Relaxed surfaces of LiHfTiLa3O9 (Pc)

Miller indices refer to the conventional cell with roughly a = 9.8 Å, b = 5.6 Å, c = 17.2 Å, beta = 125.6°. A slab's termination, or an adsorbate's site, needn't be the most stable one. Unless it was free, the lattice is the bulk crystal's, which may come from another functional.

A (001) slab (8 Hf, 24 La, 8 Li, 72 O and 8 Ti atoms), relaxed in r2SCAN with the first 44 atoms held:
120
Lattice="9.8303 0 0 0 11.2191 0 0 0 29.7081" pbc="T T F"
Ti 1.537 1.405 12.488
Ti 6.465 4.156 12.519
Ti 1.537 7.015 12.488
Ti 6.465 9.766 12.519
O 5.542 2.638 13.052
O 5.542 8.248 13.052
O 0.275 0.377 13.446
O 8.065 3.703 13.4
O 0.275 5.986 13.446
O 8.065 9.313 13.4
O 1.211 2.996 13.457
La 3.338 4.163 13.457
O 1.211 8.606 13.457
La 3.338 9.772 13.457
O 2.973 0.913 13.609
O 2.973 6.522 13.609
La 7.868 1.338 13.835
La 7.868 6.948 13.835
O 5.824 5.261 13.917
O 5.824 10.87 13.917
Li 4.774 1.436 14.879
Li 9.66 4.204 14.854
Li 4.774 7.045 14.879
Li 9.66 9.813 14.854
O 3.741 3.114 15.514
O 3.741 8.723 15.514
La 1.655 1.468 15.663
La 1.655 7.077 15.663
O 6.537 1.932 15.81
O 6.537 7.542 15.81
O 9.35 2.5 16.02
O 8.349 5.359 15.972
O 9.35 8.11 16.02
O 8.349 10.968 15.972
La 6.237 4.263 16.071
O 1.411 4.758 16.107
La 6.237 9.872 16.071
O 1.411 10.367 16.107
O 4.102 0.246 16.446
O 4.102 5.856 16.446
Hf 8.02 1.406 17.099
Hf 3.104 4.236 17.096
Hf 8.02 7.015 17.099
Hf 3.104 9.845 17.096
Li 4.846 1.375 8.264
Li 9.828 3.985 8.38
Li 0.027 9.602 8.373
O 8.554 2.691 8.516
O 8.656 8.26 8.509
O 1.706 3.549 8.779
O 1.73 9.212 8.768
La 6.723 9.637 8.795
La 6.683 4.186 8.913
O 3.528 0.378 9.029
O 4.676 3.061 8.989
O 6.4 0.725 9.072
O 3.535 5.943 9.117
O 4.703 8.75 9.094
La 1.448 1.315 9.213
O 6.491 6.414 9.151
La 1.536 6.952 9.195
O 9.22 11.039 9.321
O 9.272 5.426 9.358
Hf 3.245 4.157 9.913
Hf 3.251 9.805 9.921
Hf 8.105 1.379 9.961
Hf 8.201 7.002 10.004
O 7.115 3.008 10.881
O 7.17 8.672 10.862
La 4.96 7.028 10.954
La 4.952 1.4 11.148
O 0.033 1.895 11.109
O 0.083 7.534 11.131
O 2.778 2.507 11.217
O 2.777 8.131 11.183
O 1.928 11.017 11.246
O 4.824 4.631 11.334
O 1.94 5.368 11.272
O 4.759 10.295 11.417
O 7.448 0.191 11.665
La 9.66 4.266 11.653
O 7.497 5.766 11.668
La 9.643 9.892 11.653
O 2.065 2.552 17.835
O 2.127 8.126 17.845
La 9.723 4.167 18.035
La 9.75 9.758 18.036
O 4.9 9.282 18.076
O 4.839 3.714 18.159
O 7.629 3.087 18.271
O 6.729 5.822 18.269
O 7.64 8.661 18.324
O 6.764 0.234 18.371
O 9.559 0.908 18.444
O 9.578 6.549 18.463
La 4.631 6.968 18.473
La 4.627 1.352 18.697
O 2.426 5.408 18.742
O 2.385 10.975 18.752
Ti 1.397 1.481 19.58
Ti 1.511 7.082 19.619
Ti 6.294 4.225 19.685
Ti 6.277 9.761 19.69
O 0.484 3.003 20.078
O 0.566 8.611 20.096
La 8.142 1.349 20.409
O 3.003 2.02 20.375
O 6.112 2.535 20.386
La 8.249 7.064 20.413
O 3.129 7.65 20.443
O 6.075 8.029 20.444
O 4.845 10.678 20.402
O 4.867 5.237 20.488
O 7.72 4.874 20.591
O 7.699 10.35 20.644
La 2.665 4.274 20.736
La 2.612 9.993 20.801
O 0.826 0.357 20.895
O 0.934 5.965 20.913
Li 4.761 6.988 21.246

A (010) slab (8 Hf, 24 La, 8 Li, 72 O and 8 Ti atoms), relaxed in r2SCAN with the first 48 atoms held:
120
Lattice="9.8303 0 0 -0.2684 14.0681 0 0 0 26.5256" pbc="T T F"
O 1.411 8.379 11.31
O 4.79 3.682 11.366
O 7.753 12.916 11.371
La 9.632 3.858 11.8
La 6.237 8.344 11.805
Hf 3.104 9.369 11.832
La 2.819 13.141 11.796
Li 9.823 0.117 11.894
La 6.704 0.901 11.926
Hf 3.239 2.337 11.864
Ti 6.465 4.792 11.912
La 3.338 5.729 11.905
Li 9.66 7.127 11.864
La -0.061 10.3 11.908
Ti 6.318 11.794 11.863
O 1.756 1.049 12.39
O 8.065 5.673 12.364
O 4.854 10.431 12.372
O 4.569 1.259 12.958
O 7.152 3.113 12.983
O 3.741 7.786 12.954
O 7.601 10.573 12.994
O 1.211 5.73 13.071
O 0.492 12.359 13.096
O 5.542 5.325 13.43
O 2.82 3.539 13.531
O 2.103 10.147 13.543
O 5.992 12.764 13.454
O 8.79 0.752 13.572
O 9.35 8.293 13.567
O 6.537 8.083 14.136
O 0.073 3.397 14.154
O 3.016 12.707 14.161
La 4.989 3.266 14.617
Li 4.774 7.151 14.632
La 1.655 7.935 14.6
Ti 1.416 11.826 14.614
La 8.119 12.763 14.621
Li 4.879 0.093 14.662
La 1.457 1.31 14.721
Hf 8.153 2.334 14.694
Ti 1.537 4.76 14.662
La 7.868 6.107 14.729
Hf 8.02 9.371 14.662
La 4.582 10.892 14.726
O 6.461 1.345 15.216
O 2.973 5.882 15.155
O 9.571 10.716 15.16
O 7.103 10.962 7.945
O 6.901 3.854 7.996
O 8.952 0.829 8.052
O 9.131 7.906 8.072
O 2.686 3.338 8.164
O 2.373 10.009 8.209
O 0.068 3.496 8.723
O 6.357 8.141 8.704
La 4.898 10.447 8.768
O 3.357 12.408 8.837
La 1.294 1.37 8.947
Hf 7.978 9.334 8.932
Hf 8.083 2.431 8.971
La 4.923 3.306 9.01
La 1.391 7.962 9.048
La 8.253 12.759 9.043
Ti 1.662 4.547 9.142
La 7.893 6.02 9.055
Ti 1.803 11.5 9.103
O 2.951 5.941 9.294
Li 4.799 7.171 9.337
O -0.182 10.615 9.414
O 6.35 1.412 9.493
O 0.764 13.141 9.462
Li 4.528 14.016 9.457
O 0.303 5.833 9.873
O 3.482 1.235 10.158
O 4.078 8.701 10.213
O 6.657 10.475 10.435
O 7.56 3.967 10.47
O 9.127 1.682 10.656
O 5.771 6.125 10.722
O 8.361 8.349 10.73
O 2.011 3.72 10.774
O 2.195 11.04 10.878
O 5.106 12.923 10.942
O 7.245 4.006 15.648
O 0.325 5.889 15.584
O 3.58 1.315 15.796
O 6.792 10.754 15.751
O 0.722 13.159 15.804
O 4.078 8.716 15.87
O 1.876 3.441 16.091
O 2.511 11.001 16.055
O 9.127 1.667 16.313
O 8.263 8.269 16.367
O 5.084 12.867 16.653
O 1.301 8.446 17.032
O 4.867 3.581 17.111
O 5.813 6.107 17.064
Li 9.577 6.982 17.068
Li 0.018 0.136 17.188
O 7.732 12.975 17.232
Ti 6.852 4.466 17.423
Ti 6.443 11.581 17.384
La 6.44 0.928 17.477
La 3.473 5.725 17.482
La -0.127 10.34 17.516
La 2.844 13.054 17.471
Hf 3.197 2.3 17.594
La 6.075 8.404 17.579
Hf 3.034 9.465 17.555
O 8.407 5.374 17.689
O 1.576 1.107 17.821
La 0.117 3.412 17.758
O 4.849 10.53 17.802
O 7.422 2.975 18.316
O 7.467 10.372 18.361
O 4.35 0.872 18.454
O 3.903 7.863 18.474
O 1.852 10.888 18.529
O 2.322 3.928 18.581

A (001) slab (4 Hf, 12 La, 4 Li, 36 O and 4 Ti atoms), relaxed in r2SCAN with the first 22 atoms held:
60
Lattice="5.6095 0 0 0 9.8303 0 0 0 29.6835" pbc="T T F"
Ti 4.204 1.537 12.463
Ti 1.453 6.465 12.495
O 2.972 5.542 13.028
O 5.233 0.275 13.421
O 2.613 1.211 13.433
La 1.447 3.338 13.432
O 1.906 8.065 13.376
O 4.697 2.973 13.585
La 4.271 7.868 13.81
O 0.349 5.824 13.892
Li 1.406 9.66 14.829
Li 4.174 4.774 14.854
O 2.496 3.741 15.489
La 4.142 1.655 15.638
O 3.677 6.537 15.786
O 0.251 8.349 15.947
La 1.347 6.237 16.047
O 3.109 9.35 15.996
O 0.852 1.411 16.082
O 5.363 4.102 16.422
Hf 1.374 3.104 17.071
Hf 4.204 8.02 17.074
Li 1.605 0.026 8.355
O 2.941 8.633 8.488
La 1.512 6.694 8.73
O 2.007 1.722 8.787
O 5.227 3.53 9.142
O 2.461 4.709 9.09
O 4.902 6.496 9.145
La 4.26 1.52 9.175
O 0.167 9.279 9.338
Hf 1.413 3.254 9.932
Hf 4.212 8.172 9.963
O 2.521 7.155 10.827
La 4.182 4.974 10.912
O 3.692 0.07 11.119
O 3.085 2.775 11.215
O 0.22 1.921 11.287
O 0.925 4.767 11.434
La 1.327 9.647 11.593
O 5.392 7.502 11.71
O 3.053 2.126 17.875
La 1.456 9.737 17.957
O 1.878 4.851 18.164
O 5.376 6.75 18.346
O 2.564 7.635 18.344
La 4.225 4.627 18.431
O 4.686 9.582 18.444
O 0.187 2.411 18.714
Ti 4.142 1.462 19.578
Ti 1.379 6.273 19.716
O 2.611 0.536 20.07
O 3.611 3.108 20.427
La 4.169 8.199 20.361
O 0.364 4.863 20.493
O 3.104 6.049 20.48
La 1.294 2.623 20.69
O 0.772 7.674 20.659
O 5.259 0.899 20.89
Li 4.213 4.748 21.222

A (10-2) slab (8 Hf, 24 La, 8 Li, 72 O and 8 Ti atoms), relaxed in r2SCAN with the first 58 atoms held:
120
Lattice="5.6095 0 0 0 17.01 0 0 0 31.718" pbc="T T F"
O 3.073 1.446 12.127
O 2.536 9.951 12.127
La 4.263 4.056 12.253
La 1.347 12.561 12.253
O 1.932 4.104 12.647
O 3.677 12.609 12.647
Hf 1.406 2.204 13.15
O 5.261 6.07 13.122
Hf 4.204 10.709 13.15
O 0.349 14.575 13.122
O 2.638 6.944 13.375
O 2.972 15.449 13.375
O 0.908 0.221 13.676
O 4.702 8.726 13.676
La 4.159 0.452 14.075
O 5.359 2.951 14.056
La 1.45 8.957 14.075
O 0.251 11.456 14.056
Ti 4.156 6.866 14.438
Ti 1.453 15.371 14.438
O 2.5 2.349 14.856
La 1.338 4.989 14.859
O 3.109 10.854 14.856
La 4.271 13.494 14.859
O 3.703 5.238 15.266
O 1.906 13.743 15.266
O 0.226 6.985 15.697
O 5.384 15.49 15.697
Li 4.204 3.139 15.768
Li 1.406 11.644 15.768
O 3.085 7.868 15.95
O 2.525 16.373 15.95
O 4.758 1.214 16.372
O 0.852 9.719 16.372
La 1.468 1.444 16.823
La 4.142 9.949 16.823
O 0.377 4.053 16.928
O 5.233 12.558 16.928
Hf 1.374 7.949 17.216
Hf 4.236 16.454 17.216
La 4.268 5.858 17.582
La 1.342 14.363 17.582
O 2.996 3.518 17.695
O 2.613 12.023 17.695
O 1.914 6.087 18.066
O 3.696 14.592 18.066
O 5.363 7.925 18.407
O 0.246 16.43 18.407
Ti 1.405 4.136 18.51
Ti 4.204 12.641 18.51
O 3.114 0.395 18.632
O 2.496 8.9 18.632
O 0.913 2.402 19.067
O 4.697 10.907 19.067
La 4.163 2.323 19.455
O 5.409 4.921 19.535
La 1.447 10.828 19.455
O 0.201 13.426 19.535
O 4.778 6.492 8.107
O 0.831 14.997 8.107
O 2.238 4.694 8.151
O 3.371 13.199 8.151
La 1.238 6.827 8.742
La 4.371 15.332 8.742
O 5.352 1.097 8.883
O 0.258 9.602 8.883
Hf 3.99 5 9.098
Hf 1.62 13.505 9.098
La 1.375 2.799 9.382
La 4.234 11.304 9.382
O 2.669 0.552 9.555
O 2.941 9.057 9.555
O 3.696 3.092 9.979
O 1.914 11.597 9.979
O 0.17 4.878 10.169
O 5.439 13.383 10.169
Ti 4.263 1.17 10.29
Ti 1.347 9.675 10.29
O 3.095 5.953 10.548
O 2.515 14.458 10.548
O 0.856 7.866 10.919
O 4.754 16.371 10.919
La 4.125 7.941 11.264
La 1.485 16.446 11.264
O 0.236 1.96 11.433
O 5.374 10.465 11.433
Li 1.384 5.904 11.713
Li 4.226 14.409 11.713
Li 1.448 0.253 19.687
Li 4.161 8.758 19.687
O 2.511 4.419 20.269
La 1.259 6.94 20.29
O 3.099 12.924 20.269
La 4.35 15.445 20.29
O 3.597 7.109 20.802
O 2.012 15.614 20.802
O 5.293 0.497 21.165
O 0.317 9.002 21.165
Hf 4.1 5.182 21.387
Hf 1.509 13.687 21.387
O 2.653 1.506 21.78
O 4.669 3.202 21.782
O 2.957 10.011 21.78
O 0.94 11.707 21.782
La 1.383 3.446 22.201
La 4.226 11.951 22.201
O 0.109 5.996 22.299
O 5.5 14.501 22.299
Ti 4.43 1.278 22.55
Ti 1.18 9.783 22.55
O 2.833 5.262 22.927
La 4.08 8.183 22.856
O 2.776 13.767 22.927
La 1.53 16.688 22.856
Li 1.494 6.428 23.448
O 1.818 8.278 23.447
Li 4.116 14.933 23.448
O 3.791 16.783 23.447
O 0.36 1.629 23.543
O 5.249 10.134 23.543

A (10-1) slab (8 Hf, 24 La, 8 Li, 72 O and 8 Ti atoms), relaxed in r2SCAN with the first 64 atoms held:
120
Lattice="5.6095 0 0 0 14.0706 0 0 0 34.9533" pbc="T T F"
La 1.45 3.959 12.142
O 3.696 10.863 12.144
O 5.233 8.546 12.391
O 2.638 1.911 12.734
O 5.261 1.052 13.033
O 2.613 8.552 13.326
La 4.263 12.977 13.488
Ti 4.156 2.462 13.647
O 0.852 5.907 13.577
Ti 4.204 9.528 13.634
La 4.142 6.356 13.812
O 1.932 13.243 13.782
O 0.201 10.761 14.017
O 3.085 4.153 14.303
O 0.226 3.286 14.606
O 3.073 10.773 14.893
La 1.338 1.173 15.076
O 4.697 8.434 15.091
O 3.703 1.611 15.264
Hf 1.374 4.951 15.288
Hf 1.406 11.983 15.289
La 1.447 8.594 15.453
O 5.359 13.116 15.597
O 2.496 6.545 15.895
O 5.363 5.619 16.274
O 2.5 13.087 16.599
La 4.268 3.455 16.796
Li 4.204 0.188 16.886
Li 4.174 7.199 16.916
O 0.908 10.668 16.865
O 1.914 3.922 17.058
La 4.159 11.088 17.057
O 0.377 1.605 17.305
O 2.972 9.04 17.648
O 0.349 8.181 17.947
O 2.996 1.611 18.24
La 1.347 6.035 18.402
Ti 1.405 2.587 18.548
O 4.758 13.036 18.492
Ti 1.453 9.591 18.562
O 3.677 6.301 18.696
La 1.468 13.485 18.726
O 5.409 3.819 18.931
O 2.525 11.282 19.217
O 5.384 10.415 19.52
O 2.536 3.832 19.807
O 0.913 1.492 20.005
La 4.271 8.302 19.99
Hf 4.204 5.041 20.204
O 1.906 8.74 20.178
Hf 4.236 12.08 20.203
La 4.163 1.652 20.367
O 0.251 6.174 20.511
O 3.114 13.674 20.809
O 0.246 12.748 21.189
O 3.109 6.145 21.513
La 1.342 10.585 21.71
Li 1.436 0.258 21.83
O 4.702 3.727 21.78
Li 1.406 7.317 21.8
La 1.45 4.146 21.971
O 3.696 11.051 21.973
O 5.233 8.734 22.219
O 2.638 2.098 22.563
O 1.884 1.254 7.891
O 2.849 8.626 8.089
O 0.255 8.109 8.332
La 1.382 6.208 8.468
O 0.128 3.831 8.861
O 3.573 6.004 8.878
Ti 1.524 9.393 8.902
Ti 1.408 2.513 9.013
O 4.649 13.338 8.979
La 1.309 13.33 9.069
O 2.367 11.17 9.402
O 5.405 10.348 9.802
O 2.843 3.29 9.906
La 4.267 8.144 10.094
O 0.873 1.377 10.319
Hf 4.311 4.795 10.265
Hf 4.145 11.856 10.271
O 1.897 8.589 10.508
O 0.319 5.984 10.569
La 4.14 1.228 10.67
O 2.915 13.421 11.069
O 0.089 12.682 11.409
O 3.176 5.785 11.641
O 4.787 3.478 11.887
La 1.3 10.503 11.916
Li 1.366 7.231 11.999
Li 1.375 0.022 12.101
O 5.234 1.221 22.827
O 2.614 8.723 23.035
La 4.278 13.231 23.334
Ti 4.19 9.718 23.396
Ti 4.119 2.634 23.482
O 0.863 6.145 23.493
La 4.157 6.392 23.595
O 1.943 13.408 23.716
O 0.185 10.884 23.839
O 3.035 4.341 24.037
O 0.143 3.503 24.429
O 3.078 10.879 24.629
O 3.653 1.686 25.034
La 1.361 8.66 25.008
O 4.578 8.651 25.046
La 1.271 1.517 25.169
Hf 1.536 12.141 25.222
Hf 1.395 5.106 25.297
O 5.369 13.05 25.581
O 2.514 6.752 25.721
O 5.281 5.739 26.118
Li 4.172 7.164 26.349
Li 4.253 0.301 26.436
O 0.961 10.516 26.513
La 4.351 11.125 26.537
O 2.818 12.911 26.515
La 4.331 3.52 26.629
O 2.009 3.677 26.554
O 5.471 1.685 26.956
